Relaxed point defects in Ag2HgGeS4 (Pmn21)

Each is one defect in a periodic cell, named by the atoms that it adds and removes. Nearby atoms may have rearranged, and its site needn't be the most stable one. Unless it was free, the lattice is the bulk crystal's, which may come from another functional.

Hg in place of one S atom (Ag12Ge6Hg7S23, charge -1, atomic moments summing to 0.7 μB), loosely relaxed in r2SCAN:
48
Lattice="0 7.0947 -6.6826 7.8076 0 -6.6826 -7.8076 -7.0947 -6.6826" pbc="T T T"
S 0.062 -2.152 -17.844
S 2.081 1.175 -17.421
Ag -2.11 -1.316 -16.667
S 4.051 2.406 -14.522
S 0.085 -4.376 -14.296
S -1.799 -1.251 -14.154
S 1.827 -1.211 -14.132
S -0.061 2.53 -14.092
Hg -3.915 -2.627 -13.485
Ag 2.077 1.298 -13.516
Ge 0.025 -2.337 -13.434
Ag -2.006 1.153 -13.258
S 0.158 -2.247 -11.186
S 3.994 4.346 -11.113
S 2.215 1.249 -10.976
S -3.855 -2.786 -10.857
S 5.775 1.138 -10.859
S -2.046 -5.949 -10.811
S -2.095 1.023 -10.77
Ag 2.515 -1.152 -10.293
Ge 3.995 2.369 -10.199
Ge -3.883 -4.884 -10.116
Hg -0.039 2.493 -10.077
Hg -0.034 -4.484 -9.954
Ag -5.678 -1.264 -9.952
Ge -3.867 2.197 -10.011
Ag 2.182 5.671 -9.987
Ag -1.907 -1.407 -9.856
Hg 0.665 -0.058 -8.447
S -3.99 -5.075 -7.892
S 4.052 2.167 -7.943
S -0.043 2.789 -7.453
S 1.846 5.899 -7.488
S 5.95 -1.164 -7.378
Hg 2.961 -1.962 -7.298
S -1.929 -1.442 -7.343
Hg -4.021 -2.782 -6.81
Ge 0.094 -2.407 -6.689
Ag -1.92 1.059 -6.734
Ge -0.037 4.893 -6.73
Ag 6.144 1.232 -6.627
Ag 2.054 1.692 -6.554
Ag -6.065 -5.918 -6.532
S 0.023 -2.295 -4.421
S -3.684 -2.87 -4.239
S 2.119 1.092 -4.181
Hg -0.006 2.575 -3.604
Ag -1.942 -1.238 -3.166

Hg in place of one Ag atom (Ag11Ge6Hg7S24, charge +1), relaxed in r2SCAN:
48
Lattice="0 7.0947 -6.6826 7.8076 0 -6.6826 -7.8076 -7.0947 -6.6826" pbc="T T T"
S 0.016 -2.178 -17.914
S 2.071 1.203 -17.52
Ag -2.048 -1.268 -16.683
S 3.862 2.179 -14.596
S -0.071 -4.403 -14.281
S -1.76 -1.188 -14.196
S 1.835 -1.222 -14.196
S -0.019 2.69 -14.238
Hg -3.783 -2.61 -13.505
Ge 0.037 -2.312 -13.458
Hg 3.947 4.498 -13.542
Ag 1.817 1.21 -13.359
Ag -1.876 1.234 -13.295
S 0.043 -2.193 -11.232
S -3.906 -2.71 -10.911
S 2.103 1.186 -10.863
S 3.91 4.383 -10.93
S -2.112 -5.923 -10.826
S -2.087 1.159 -10.822
S 5.695 1.157 -10.838
Hg 0.02 2.584 -10.192
Ge -3.923 -4.789 -10.145
Hg -0.098 -4.45 -10.129
Ge -3.875 2.314 -10.141
Ge 3.898 2.315 -10.139
Ag -2.018 -1.281 -9.998
Ag -5.744 -1.227 -10.006
Ag 2.076 -1.199 -9.989
Ag 2.075 5.865 -10.038
S -3.873 -4.868 -7.881
S 3.825 2.211 -7.897
S -0.012 2.727 -7.575
S -1.758 -1.155 -7.513
S 1.826 -1.214 -7.495
S 6.011 -1.163 -7.505
S 1.835 5.887 -7.516
Hg -3.806 -2.506 -6.815
Ge 0.022 -2.318 -6.777
Ge -0.009 4.797 -6.783
Hg -5.974 -5.832 -6.696
Ag 1.776 1.195 -6.68
Ag -1.906 1.3 -6.654
Ag 5.813 1.258 -6.64
S 0.007 -2.204 -4.545
S -3.916 -2.711 -4.232
S 2.09 1.184 -4.161
Hg -0.033 2.567 -3.63
Ag -2.035 -1.277 -3.312

Hg in place of one Ge atom (Ag12Ge5Hg7S24, charge -2), loosely relaxed in r2SCAN:
48
Lattice="0 7.0947 -6.6826 7.8076 0 -6.6826 -7.8076 -7.0947 -6.6826" pbc="T T T"
S 0.026 -2.196 -17.858
Ag -2.066 -1.241 -16.677
S 3.907 2.296 -14.598
S -0.045 -4.436 -14.26
S -0.052 2.307 -14.31
S 1.79 -1.273 -14.193
S -1.814 -1.241 -14.182
Hg 3.849 4.664 -13.636
Hg -3.851 -2.634 -13.501
Ge 0.002 -2.357 -13.474
Ag 1.948 1.171 -13.387
Ag -2.036 1.193 -13.295
S 0.038 -2.252 -11.245
S 3.931 4.387 -10.961
S -2.124 -5.924 -10.859
S -3.93 -2.738 -10.916
S -5.656 1.179 -10.881
S 2.085 1.255 -10.89
S -2.051 1.193 -10.82
S 5.697 1.151 -10.793
Ge 3.896 2.332 -10.157
Hg -0.022 2.719 -10.159
Ge -3.908 -4.808 -10.12
Hg 0.033 -4.499 -10.051
Ag -2.021 -1.288 -10.067
Ag 2.149 -1.174 -10.108
Ge -3.873 2.312 -10.147
Ag -5.728 -1.19 -9.989
Ag 2.154 5.879 -9.932
S -3.979 -4.893 -7.892
S 3.852 2.204 -7.921
S -1.969 -1.016 -7.62
S 1.966 -1.041 -7.645
S -0.019 2.697 -7.476
S 6.081 -1.154 -7.425
S 1.865 5.88 -7.416
Hg -3.747 -2.527 -6.932
Hg 0.005 -2.438 -6.771
Ag -6.012 -5.869 -6.675
Ag 5.849 1.274 -6.655
Ge 0.041 4.777 -6.735
Ag 1.814 1.218 -6.635
Ag -1.96 1.288 -6.599
S -3.888 -2.74 -4.307
S 0.032 -2.07 -4.265
S 2.091 1.179 -4.137
Hg -0.021 2.566 -3.517
Ag -2.104 -1.287 -3.223

Hg in place of one Ge atom (Ag12Ge5Hg7S24, charge -1, atomic moments summing to 0.8 μB), loosely relaxed in r2SCAN:
48
Lattice="0 7.0947 -6.6826 7.8076 0 -6.6826 -7.8076 -7.0947 -6.6826" pbc="T T T"
S 0.012 -2.187 -17.859
Ag -2.094 -1.263 -16.678
S 3.893 2.315 -14.588
S -0.026 -4.435 -14.251
S -0.041 2.335 -14.301
S 1.794 -1.267 -14.194
S -1.81 -1.246 -14.185
Hg 3.915 4.695 -13.629
Hg -3.849 -2.637 -13.496
Ge 0.01 -2.357 -13.464
Ag 1.956 1.169 -13.405
Ag -1.991 1.172 -13.308
S 0.041 -2.258 -11.23
S 3.893 4.383 -10.957
S -2.135 -5.944 -10.865
S -3.935 -2.736 -10.913
S -5.662 1.194 -10.869
S 2.079 1.241 -10.888
S -2.044 1.212 -10.822
S 5.699 1.162 -10.794
Ge 3.894 2.324 -10.151
Ge -3.911 -4.811 -10.122
Hg -0.017 -4.536 -10.073
Ag -2.036 -1.275 -10.081
Ag 2.125 -1.16 -10.112
Ge -3.874 2.322 -10.141
Hg 0.005 2.703 -10.12
Ag -5.738 -1.182 -10
Ag 2.141 5.905 -9.934
S -3.952 -4.905 -7.889
S 3.855 2.19 -7.91
S 1.954 -1.086 -7.644
S -1.987 -1.007 -7.628
S 6.103 -1.144 -7.455
S -0.015 2.682 -7.464
S 1.87 5.879 -7.419
Hg -3.772 -2.532 -6.939
Hg -0.045 -2.417 -6.758
Ag -5.986 -5.868 -6.666
Ag 1.846 1.18 -6.665
Ag 5.873 1.285 -6.655
Ge 0.052 4.77 -6.732
Ag -1.974 1.288 -6.6
S -3.886 -2.72 -4.3
S 0.036 -2.083 -4.26
S 2.077 1.191 -4.152
Hg -0.025 2.585 -3.5
Ag -2.096 -1.291 -3.248

Ge in place of one S atom (Ag12Ge7Hg6S23, charge -2), loosely relaxed in r2SCAN:
48
Lattice="0 7.0947 -6.6826 7.8076 0 -6.6826 -7.8076 -7.0947 -6.6826" pbc="T T T"
S 1.996 1.363 -17.487
Ag -1.904 -1.266 -16.799
S 3.873 2.184 -14.587
S 1.825 -1.212 -14.383
S 0.025 -4.349 -14.277
S -1.755 -1.184 -14.333
S -0.003 2.668 -14.191
Hg -3.736 -2.543 -13.58
Hg 4.031 4.453 -13.548
Ge 0.051 -2.255 -13.373
Ag 1.83 1.128 -13.378
Ag -1.845 1.19 -13.291
S -7.7 -2.22 -11.304
Ge 0.054 -1.542 -11.056
S -4.057 -2.843 -10.978
S 3.769 -2.683 -10.923
S 2.231 1.179 -10.854
S 3.957 4.429 -10.913
S -2.099 -5.922 -10.838
S -2.106 0.829 -10.806
S 5.76 1.204 -10.837
Hg -0.222 -3.973 -10.356
Hg -0.073 2.296 -10.359
Ag -5.62 -1.016 -10.182
Ge -3.855 2.273 -10.201
Ge -3.935 -4.895 -10.133
Ge 3.965 2.357 -10.126
Ag 2.005 5.769 -10.017
Ag -2.196 -1.629 -9.844
Ag 2.152 -1.193 -9.717
S -3.907 -4.934 -7.885
S 3.89 2.199 -7.885
S -0.017 2.711 -7.656
S 6.049 -1.153 -7.527
S 1.858 5.897 -7.515
S -1.794 -1.22 -7.385
S 1.832 -1.22 -7.264
Hg -3.989 -2.583 -6.836
Ge 0.045 4.772 -6.848
Ge -0.005 -2.4 -6.682
Ag -1.897 1.284 -6.673
Ag 1.78 1.279 -6.67
Ag -5.978 -5.836 -6.601
Ag 5.967 1.333 -6.632
S -0.06 -2.355 -4.439
S 2.057 1.099 -4.16
Hg 0.041 2.622 -3.452
Ag -2.163 -1.265 -3.366

Ge in place of one S atom (Ag12Ge7Hg6S23, charge -1, atomic moments summing to 0.6 μB), relaxed in r2SCAN:
48
Lattice="0 7.0947 -6.6826 7.8076 0 -6.6826 -7.8076 -7.0947 -6.6826" pbc="T T T"
S 2.046 1.222 -17.484
Ag -1.994 -1.271 -16.814
S 3.86 2.191 -14.572
S -0.01 -4.372 -14.286
S -1.76 -1.165 -14.331
S 1.809 -1.224 -14.32
S -0.038 2.654 -14.164
Hg -3.766 -2.536 -13.685
Hg 4.006 4.49 -13.53
Ge 0.011 -2.29 -13.39
Ag 1.799 1.131 -13.383
Ag -1.941 1.197 -13.313
S -7.724 -2.221 -11.277
S -3.908 -2.823 -11.022
Ge -0.075 -1.677 -11.032
S 2.167 1.146 -10.857
S 3.908 4.365 -10.918
S -2.054 -5.928 -10.816
S -2.161 1.092 -10.8
S 5.75 1.17 -10.84
Hg 0.02 -4.08 -10.278
Hg -0.03 2.434 -10.28
Ge -3.88 -4.875 -10.152
Ag -5.588 -1.189 -10.131
Ge -3.941 2.296 -10.138
Ge 3.945 2.292 -10.131
Ag 2.068 5.854 -10.001
Ag 2.183 -1.233 -9.872
Ag -2.329 -1.379 -9.79
S -3.95 -4.931 -7.903
S 3.885 2.179 -7.893
S 0.004 2.698 -7.625
S 6.042 -1.169 -7.502
S 1.84 5.909 -7.502
S -1.786 -1.185 -7.36
S 1.823 -1.241 -7.38
Hg -3.948 -2.583 -6.927
Ge 0.044 4.766 -6.821
Ge 0.01 -2.393 -6.703
Ag 1.804 1.221 -6.687
Ag -1.889 1.324 -6.655
Ag -6.027 -5.835 -6.603
Ag 5.943 1.316 -6.606
S 0.01 -2.273 -4.464
S -3.925 -2.725 -4.262
S 2.094 1.149 -4.186
Hg 0.043 2.603 -3.463
Ag -2.069 -1.28 -3.316

Ge in place of one Ag atom (Ag11Ge7Hg6S24, charge +3), loosely relaxed in r2SCAN:
48
Lattice="0 7.0947 -6.6826 7.8076 0 -6.6826 -7.8076 -7.0947 -6.6826" pbc="T T T"
S 0.002 -2.143 -17.866
Ag -2.098 -1.305 -16.681
S 3.864 2.069 -14.7
S 1.881 -1.249 -14.275
S 0.15 -4.595 -14.167
S -1.68 -1.407 -14.209
S -0.073 2.65 -14.202
Hg 3.852 4.342 -13.519
Ge 0.178 -2.387 -13.412
Ag -1.912 1.066 -13.361
Ag 1.833 1.202 -13.373
Hg -3.458 -2.936 -13.262
S 0.159 -2.17 -11.202
S -5.706 1.309 -11.166
S -2.04 1.109 -10.873
S 5.626 1.132 -10.938
S 2.11 1.168 -10.87
S 3.842 4.394 -10.913
S -2.215 -5.936 -10.753
S -3.977 -2.737 -10.792
Hg 0.041 2.556 -10.282
Ge -3.791 2.315 -10.232
Ge -4.072 -4.859 -10.115
Ag -5.785 -1.023 -10.113
Ge 3.882 2.327 -10.139
Hg -0.452 -4.255 -10.01
Ag -1.993 -1.313 -10.038
Ag 2.155 -1.171 -9.911
Ag 2.039 5.868 -9.933
S 3.804 2.124 -7.89
S -4.008 -4.974 -7.73
S -1.707 -1.12 -7.554
S 0.115 2.972 -7.622
S 1.823 -1.25 -7.455
S 5.856 -1.134 -7.441
S 1.812 6.202 -7.42
Ge -5.873 -5.813 -6.768
Ag 1.654 1.167 -6.754
Ag -1.741 1.432 -6.775
Ge 0.011 -2.334 -6.745
Hg -3.755 -2.225 -6.651
Ge -0.098 4.994 -6.733
Ag 5.871 1.283 -6.627
S -0.007 -2.203 -4.517
S -3.85 -2.675 -4.179
S 1.997 1.136 -4.194
Hg -0.148 2.521 -4.011
Ag -1.959 -1.223 -3.233

Ge in place of one Ag atom (Ag11Ge7Hg6S24, charge +1), loosely relaxed in r2SCAN:
48
Lattice="0 7.0947 -6.6826 7.8076 0 -6.6826 -7.8076 -7.0947 -6.6826" pbc="T T T"
S 2.104 1.312 -17.614
Ag -1.975 -1.282 -16.673
S 3.85 2.23 -14.572
S -0.048 -4.253 -14.324
S -1.826 -1.124 -14.172
S 1.826 -1.136 -14.238
S -0.117 2.657 -14.248
Hg -3.694 -2.774 -13.49
Ge 0.011 -2.19 -13.477
Hg 4.013 4.54 -13.501
Ag 1.78 1.277 -13.377
Ag -2.081 1.305 -13.283
S -7.726 -2.178 -11.255
S 0.027 -2.135 -11.244
S -3.924 -2.74 -10.893
S 2.13 1.196 -10.878
S 3.966 4.366 -10.894
S -2.126 -5.914 -10.778
S 3.903 -2.651 -10.847
S 5.727 1.134 -10.842
S -2.095 1.187 -10.804
Hg 0.046 2.562 -10.155
Ge -3.967 -4.814 -10.119
Hg -0.087 -4.408 -10.147
Ag -5.701 -1.098 -10.075
Ge 3.934 2.285 -10.125
Ge -3.869 2.355 -10.112
Ag 2.071 5.828 -10.079
Ag -2.051 -1.268 -10.011
Ag 2.036 -1.163 -9.96
S 3.914 2.06 -7.885
S -4.099 -4.855 -7.819
S -0.058 2.642 -7.553
S 1.957 5.674 -7.58
S 1.819 -1.259 -7.475
S -1.791 -1.203 -7.523
S 6.106 -1.16 -7.477
Ge -6.115 -5.931 -6.827
Ge 0 -2.355 -6.779
Ge 0.075 4.729 -6.811
Hg -3.881 -2.433 -6.714
Ag -1.97 1.22 -6.657
Ag 1.789 1.175 -6.711
Ag 6.032 1.276 -6.614
S 0.002 -2.242 -4.55
S 2.074 1.15 -4.174
Hg -0.039 2.579 -3.681
Ag -1.982 -1.269 -3.27

Ge in place of one Ag atom (Ag11Ge7Hg6S24, charge +2, atomic moments summing to 0.7 μB), loosely relaxed in r2SCAN:
48
Lattice="0 7.0947 -6.6826 7.8076 0 -6.6826 -7.8076 -7.0947 -6.6826" pbc="T T T"
S 0.041 -2.18 -17.894
S 2.077 1.297 -17.633
Ag -2.027 -1.288 -16.688
S 3.895 2.166 -14.6
S 0.032 -4.406 -14.29
S -1.76 -1.223 -14.193
S 1.846 -1.2 -14.24
S -0.079 2.651 -14.214
Ge 0.071 -2.291 -13.453
Hg 3.934 4.479 -13.504
Hg -3.643 -2.767 -13.441
Ag 1.833 1.239 -13.394
Ag -1.996 1.217 -13.3
S 0.073 -2.161 -11.23
S -3.956 -2.734 -10.872
S 5.671 1.133 -10.865
S 2.119 1.173 -10.884
S 3.897 4.388 -10.894
S -2.145 -5.922 -10.797
S -2.088 1.123 -10.819
Hg 0.018 2.531 -10.283
Ge -3.985 -4.826 -10.141
Hg -0.208 -4.371 -10.083
Ag -5.74 -1.08 -10.073
Ge -3.845 2.325 -10.142
Ge 3.892 2.312 -10.132
Ag -2.027 -1.333 -10
Ag 2.103 -1.184 -9.966
Ag 2.051 5.841 -9.959
S 3.813 2.134 -7.886
S -4.007 -4.895 -7.812
S 0.021 2.8 -7.625
S -1.763 -1.167 -7.518
S 1.815 -1.247 -7.487
S 5.992 -1.129 -7.454
S 1.874 5.932 -7.466
Ge -5.955 -5.839 -6.78
Ge 0.008 -2.34 -6.768
Ge -0.019 4.84 -6.768
Hg -3.826 -2.399 -6.714
Ag 1.679 1.16 -6.715
Ag -1.803 1.329 -6.685
Ag 5.918 1.33 -6.644
S 0.012 -2.223 -4.537
S -3.869 -2.683 -4.179
S 2.065 1.13 -4.184
Hg -0.071 2.52 -3.836
Ag -1.966 -1.262 -3.25

Ge in place of one Hg atom (Ag12Ge7Hg5S24, charge +2), loosely relaxed in r2SCAN:
48
Lattice="0 7.0947 -6.6826 7.8076 0 -6.6826 -7.8076 -7.0947 -6.6826" pbc="T T T"
S 1.836 1.327 -17.436
Ag -1.934 -1.271 -16.61
S 3.82 2.22 -14.559
S -0.031 2.726 -14.492
S -0.005 -4.446 -14.367
S -1.777 -1.217 -14.083
S 1.814 -1.233 -14.068
Hg -3.919 -2.638 -13.552
Ge 0.018 -2.424 -13.531
Ag -1.9 1.282 -13.371
Ag 1.75 1.251 -13.378
Hg 4.001 4.527 -13.436
S -7.771 -2.235 -11.237
S 0.016 -2.504 -11.133
S -3.921 -2.627 -10.889
S 5.709 1.129 -10.852
S -2.216 1.198 -10.878
S 2.102 1.205 -10.886
S 3.943 4.408 -10.851
S -1.851 -5.753 -10.736
Ge -3.884 -4.671 -10.065
Ge -0.006 -4.512 -10.116
Ge 3.93 2.304 -10.116
Ge -3.939 2.397 -10.085
Hg 0.002 2.536 -10.133
Ag -1.974 -1.222 -10.046
Ag 2.036 -1.195 -10.016
Ag 2.001 5.838 -10.031
Ag -5.827 -1.2 -9.906
S -3.97 -4.908 -7.852
S 3.921 2.14 -7.874
S -1.801 -1.141 -7.55
S -0.028 2.695 -7.566
S 1.862 -1.188 -7.524
S 6.025 -1.163 -7.496
S 1.826 5.9 -7.516
Ge 0.025 -2.223 -6.873
Hg -3.786 -2.602 -6.825
Ge 0.019 4.789 -6.799
Ag 1.822 1.239 -6.691
Ag -1.955 1.311 -6.652
Ag -6.098 -5.909 -6.611
Ag 5.998 1.265 -6.581
S 0.007 -2.297 -4.645
S -3.915 -2.659 -4.225
S 2.277 1.159 -4.201
Hg 0.037 2.484 -3.699
Ag -1.958 -1.294 -3.31

Ge in place of one Hg atom (Ag12Ge7Hg5S24, charge +1, atomic moments summing to 0.7 μB), relaxed in r2SCAN:
48
Lattice="0 7.0947 -6.6826 7.8076 0 -6.6826 -7.8076 -7.0947 -6.6826" pbc="T T T"
S 0.029 -2.209 -17.912
S 2.04 1.229 -17.513
Ag -1.987 -1.266 -16.637
S 3.83 2.21 -14.573
S -0.007 -4.407 -14.34
S -0.032 2.749 -14.347
S -1.78 -1.19 -14.128
S 1.824 -1.213 -14.119
Hg -3.888 -2.614 -13.523
Ge 0.021 -2.368 -13.504
Hg 3.98 4.519 -13.483
Ag 1.746 1.248 -13.365
Ag -1.89 1.292 -13.351
S 0.025 -2.416 -11.198
S -3.899 -2.667 -10.892
S -2.118 1.187 -10.852
S 2.101 1.186 -10.864
S 3.92 4.391 -10.884
S -2.033 -5.863 -10.8
S 5.699 1.145 -10.848
Hg 0.019 2.575 -10.156
Ge -3.91 -4.735 -10.102
Ge 0.004 -4.561 -10.148
Ge -3.896 2.342 -10.114
Ge 3.914 2.303 -10.121
Ag -1.956 -1.253 -10.024
Ag 2.027 -1.231 -10.004
Ag 2.042 5.86 -10.006
Ag -5.779 -1.209 -9.942
S -3.96 -4.911 -7.874
S 3.904 2.171 -7.881
S -0.027 2.707 -7.562
S 1.842 -1.194 -7.503
S 6.022 -1.158 -7.485
S -1.792 -1.149 -7.519
S 1.828 5.9 -7.499
Hg -3.804 -2.601 -6.839
Ge 0.019 -2.254 -6.801
Ge 0.018 4.793 -6.788
Ag 1.82 1.235 -6.695
Ag -1.951 1.301 -6.658
Ag -6.07 -5.878 -6.641
Ag 5.98 1.293 -6.61
S 0.01 -2.22 -4.568
S -3.909 -2.692 -4.233
S 2.168 1.173 -4.191
Hg 0.005 2.525 -3.641
Ag -2.008 -1.28 -3.29
